Relaxed structures: Ti(0001) on SrF2(111) (fluorite structure)

The metal film is strained to fit the substrate, and the learned potential PET-MAD placed it. DFT then relaxed the substrate's upper half and the film's two nearest planes, with the rest of the film rigid.

The substrate's slab alone (42 F and 21 Sr atoms), relaxed in r2SCAN+rVV10:
63
Lattice="-10.1882 3.5293 0 -8.1506 -7.0586 0 0 0 28.6931" pbc="T T F"
F -12.219 -4.706 5.5
F -8.144 -4.706 5.5
F -14.257 -1.177 5.5
F -10.181 -1.177 5.5
F -6.106 -1.177 5.5
F -2.031 -1.177 5.5
F -8.144 2.352 5.5
Sr -10.184 -5.882 6.324
Sr -16.297 -2.353 6.324
Sr -12.222 -2.353 6.324
Sr -8.146 -2.353 6.324
Sr -4.071 -2.353 6.324
Sr -10.184 1.176 6.324
Sr -6.109 1.176 6.324
F -18.333 -3.529 7.173
F -14.258 -3.529 7.173
F -10.183 -3.529 7.173
F -6.107 -3.529 7.173
F -12.22 0.001 7.173
F -8.145 0.001 7.173
F -4.07 0.001 7.173
F -10.187 -5.883 8.812
F -16.3 -2.354 8.812
F -12.224 -2.354 8.812
F -8.149 -2.354 8.812
F -4.074 -2.354 8.812
F -10.187 1.176 8.812
F -6.111 1.176 8.812
Sr -14.263 -3.529 9.662
Sr -10.188 -3.529 9.662
Sr -6.113 -3.529 9.662
Sr -12.226 0 9.662
Sr -8.151 0 9.662
Sr -4.075 0 9.662
Sr 0 0 9.662
F -12.225 -4.706 10.514
F -8.149 -4.706 10.514
F -14.262 -1.176 10.514
F -10.187 -1.176 10.514
F -6.112 -1.176 10.514
F -2.036 -1.176 10.514
F -8.149 2.353 10.514
F -14.262 -3.533 12.153
F -10.187 -3.533 12.153
F -6.111 -3.533 12.153
F -12.224 -0.004 12.153
F -8.149 -0.004 12.153
F -4.074 -0.004 12.153
F -10.187 3.525 12.153
Sr -12.226 -4.708 13.002
Sr -8.151 -4.708 13.002
Sr -14.264 -1.179 13.002
Sr -10.189 -1.179 13.002
Sr -6.114 -1.179 13.002
Sr -2.038 -1.179 13.002
Sr -8.151 2.35 13.002
F -10.188 -5.885 13.824
F -16.301 -2.355 13.824
F -12.226 -2.355 13.824
F -8.15 -2.355 13.824
F -4.075 -2.355 13.824
F -10.188 1.174 13.824
F -6.113 1.174 13.824

The strained film alone (52 Ti atoms), relaxed in r2SCAN+rVV10:
52
Lattice="-10.1882 3.5293 0 -8.1506 -7.0586 0 0 0 28.6931" pbc="T T F"
Ti -9.622 -5.881 16.184
Ti -4.92 -3.709 16.184
Ti -7.898 -3.438 16.184
Ti -10.876 -3.166 16.184
Ti -13.854 -2.895 16.184
Ti -16.832 -2.623 16.184
Ti -3.196 -1.266 16.184
Ti -6.174 -0.994 16.184
Ti -9.152 -0.723 16.184
Ti -12.13 -0.452 16.184
Ti -4.45 1.449 16.184
Ti -7.428 1.72 16.184
Ti -10.406 1.992 16.184
Ti -8.212 -6.877 18.307
Ti -6.488 -4.434 18.307
Ti -9.466 -4.162 18.307
Ti -12.444 -3.891 18.307
Ti -15.422 -3.619 18.307
Ti -4.764 -1.99 18.307
Ti -7.742 -1.719 18.307
Ti -10.72 -1.447 18.307
Ti -13.698 -1.176 18.307
Ti -3.039 0.453 18.307
Ti -6.017 0.725 18.307
Ti -8.996 0.996 18.307
Ti -11.974 1.267 18.307
Ti -9.621 -5.882 20.68
Ti -4.919 -3.71 20.68
Ti -7.897 -3.439 20.68
Ti -10.875 -3.167 20.68
Ti -13.854 -2.896 20.68
Ti -16.831 -2.624 20.68
Ti -3.195 -1.267 20.68
Ti -6.173 -0.995 20.68
Ti -9.151 -0.724 20.68
Ti -12.129 -0.452 20.68
Ti -4.449 1.448 20.68
Ti -7.427 1.719 20.68
Ti -10.405 1.991 20.68
Ti -8.211 -6.878 22.993
Ti -6.487 -4.434 22.993
Ti -9.465 -4.163 22.993
Ti -12.443 -3.891 22.993
Ti -15.421 -3.62 22.993
Ti -4.762 -1.991 22.993
Ti -7.74 -1.719 22.993
Ti -10.719 -1.448 22.993
Ti -13.697 -1.176 22.993
Ti -3.038 0.452 22.993
Ti -6.016 0.724 22.993
Ti -8.994 0.996 22.993
Ti -11.973 1.267 22.993
